Relaxed structures: FrCdCl3

In FrCdCl3, one Cd atom in 8 was replaced by Li, Zn or In. All runs used one cell of 40 atoms, in which the atoms and the lattice relaxed.

FrCdCl3 (Pm-3m), relaxed in PBEsol:
{"group": "Pm-3m", "cell": {"a": 5.225}, "sites": [["Cd", "1b", 0.5, 0.5, 0.5], ["Cl", "3c", 0, 0.5, 0.5], ["Fr", "1a", 0, 0, 0]]}

FrCdCl3 (Pm-3m), relaxed in r2SCAN+rVV10:
{"group": "Pm-3m", "cell": {"a": 5.243}, "sites": [["Cd", "1b", 0.5, 0.5, 0.5], ["Cl", "3c", 0, 0.5, 0.5], ["Fr", "1a", 0, 0, 0]]}

Li substituting for Cd in FrCdCl3 (Pm-3m), 1 in 8, spin-polarized, relaxed in r2SCAN:
{"group": "Pm-3m", "cell": {"a": 10.55}, "sites": [["Cd", "1b", 0.5, 0.5, 0.5], ["Cd", "3c", 0, 0.5, 0.5], ["Cd", "3d", 0, 0, 0.5], ["Cl", "6e", 0, 0, 0.257], ["Cl", "6f", 0.2508, 0.5, 0.5], ["Cl", "12h", 0, 0.2528, 0.5], ["Fr", "8g", 0.2472, 0.2472, 0.2472], ["Li", "1a", 0, 0, 0]]}

Li substituting for Cd in FrCdCl3 (Pm-3m), 1 in 8, spin-polarized, relaxed in PBEsol:
{"group": "Pm-3m", "cell": {"a": 10.43}, "sites": [["Cd", "1b", 0.5, 0.5, 0.5], ["Cd", "3c", 0, 0.5, 0.5], ["Cd", "3d", 0, 0, 0.5], ["Cl", "6e", 0, 0, 0.2565], ["Cl", "6f", 0.2512, 0.5, 0.5], ["Cl", "12h", 0, 0.2528, 0.5], ["Fr", "8g", 0.2482, 0.2482, 0.2482], ["Li", "1a", 0, 0, 0]]}

Li substituting for Cd in FrCdCl3 (Pm-3m), 1 in 8, spin-polarized, relaxed in r2SCAN+rVV10:
{"group": "Pm-3m", "cell": {"a": 10.459}, "sites": [["Cd", "1b", 0.5, 0.5, 0.5], ["Cd", "3c", 0, 0.5, 0.5], ["Cd", "3d", 0, 0, 0.5], ["Cl", "6e", 0, 0, 0.2548], ["Cl", "6f", 0.2508, 0.5, 0.5], ["Cl", "12h", 0, 0.2521, 0.5], ["Fr", "8g", 0.2479, 0.2479, 0.2479], ["Li", "1a", 0, 0, 0]]}

Zn substituting for Cd in FrCdCl3 (Pm-3m), 1 in 8, relaxed in r2SCAN:
{"group": "Pm-3m", "cell": {"a": 10.514}, "sites": [["Cd", "1b", 0.5, 0.5, 0.5], ["Cd", "3c", 0, 0.5, 0.5], ["Cd", "3d", 0, 0, 0.5], ["Cl", "6e", 0, 0, 0.24], ["Cl", "6f", 0.2489, 0.5, 0.5], ["Cl", "12h", 0, 0.2488, 0.5], ["Fr", "8g", 0.2484, 0.2484, 0.2484], ["Zn", "1a", 0, 0, 0]]}

Zn substituting for Cd in FrCdCl3 (Pm-3m), 1 in 8, relaxed in PBEsol:
{"group": "Pm-3m", "cell": {"a": 10.393}, "sites": [["Cd", "1b", 0.5, 0.5, 0.5], ["Cd", "3c", 0, 0.5, 0.5], ["Cd", "3d", 0, 0, 0.5], ["Cl", "6e", 0, 0, 0.2404], ["Cl", "6f", 0.2493, 0.5, 0.5], ["Cl", "12h", 0, 0.2492, 0.5], ["Fr", "8g", 0.2488, 0.2488, 0.2488], ["Zn", "1a", 0, 0, 0]]}

Zn substituting for Cd in FrCdCl3 (Pm-3m), 1 in 8, relaxed in r2SCAN+rVV10:
{"group": "Pm-3m", "cell": {"a": 10.429}, "sites": [["Cd", "1b", 0.5, 0.5, 0.5], ["Cd", "3c", 0, 0.5, 0.5], ["Cd", "3d", 0, 0, 0.5], ["Cl", "6e", 0, 0, 0.2401], ["Cl", "6f", 0.2494, 0.5, 0.5], ["Cl", "12h", 0, 0.2488, 0.5], ["Fr", "8g", 0.2482, 0.2482, 0.2482], ["Zn", "1a", 0, 0, 0]]}

In substituting for Cd in FrCdCl3 (Pm-3m), 1 in 8, relaxed in r2SCAN:
{"group": "Pm-3m", "cell": {"a": 10.604}, "sites": [["Cd", "1b", 0.5, 0.5, 0.5], ["Cd", "3c", 0, 0.5, 0.5], ["Cd", "3d", 0, 0, 0.5], ["Cl", "6e", 0, 0, 0.2491], ["Cl", "6f", 0.2512, 0.5, 0.5], ["Cl", "12h", 0, 0.2503, 0.5], ["Fr", "8g", 0.2523, 0.2523, 0.2523], ["In", "1a", 0, 0, 0]]}

In substituting for Cd in FrCdCl3 (Pm-3m), 1 in 8, relaxed in PBEsol:
{"group": "Pm-3m", "cell": {"a": 10.486}, "sites": [["Cd", "1b", 0.5, 0.5, 0.5], ["Cd", "3c", 0, 0.5, 0.5], ["Cd", "3d", 0, 0, 0.5], ["Cl", "6e", 0, 0, 0.2489], ["Cl", "6f", 0.251, 0.5, 0.5], ["Cl", "12h", 0, 0.2505, 0.5], ["Fr", "8g", 0.2527, 0.2527, 0.2527], ["In", "1a", 0, 0, 0]]}

In substituting for Cd in FrCdCl3 (Pm-3m), 1 in 8, relaxed in r2SCAN+rVV10:
{"group": "Pm-3m", "cell": {"a": 10.518}, "sites": [["Cd", "1b", 0.5, 0.5, 0.5], ["Cd", "3c", 0, 0.5, 0.5], ["Cd", "3d", 0, 0, 0.5], ["Cl", "6e", 0, 0, 0.2492], ["Cl", "6f", 0.2507, 0.5, 0.5], ["Cl", "12h", 0, 0.2505, 0.5], ["Fr", "8g", 0.2521, 0.2521, 0.2521], ["In", "1a", 0, 0, 0]]}
